Relaxed crystal structures

Ta2TcFe (Fm-3m), relaxed in PBE:
{"group": "Fm-3m", "cell": {"a": 6.262}, "sites": [["Ta", "8c", 0.25, 0.25, 0.25], ["Tc", "4a", 0, 0, 0], ["Fe", "4b", 0.5, 0.5, 0.5]]}

Tc2FeSi (Fm-3m), relaxed in PBE:
{"group": "Fm-3m", "cell": {"a": 5.928}, "sites": [["Tc", "8c", 0.25, 0.25, 0.25], ["Si", "4a", 0, 0, 0], ["Fe", "4b", 0.5, 0.5, 0.5]]}

Tc2FeAl (Fm-3m), relaxed in PBE:
{"group": "Fm-3m", "cell": {"a": 6.008}, "sites": [["Tc", "8c", 0.25, 0.25, 0.25], ["Al", "4a", 0, 0, 0], ["Fe", "4b", 0.5, 0.5, 0.5]]}

Fe2TcSi (I4/mmm), relaxed in PBE:
{"group": "I4/mmm", "cell": {"a": 3.586, "c": 7.456}, "sites": [["Fe", "4d", 0, 0.5, 0.25], ["Tc", "2a", 0, 0, 0], ["Si", "2b", 0, 0, 0.5]]}

Tc2FeSb (Fm-3m), relaxed in PBE:
{"group": "Fm-3m", "cell": {"a": 6.243}, "sites": [["Tc", "8c", 0.25, 0.25, 0.25], ["Sb", "4a", 0, 0, 0], ["Fe", "4b", 0.5, 0.5, 0.5]]}
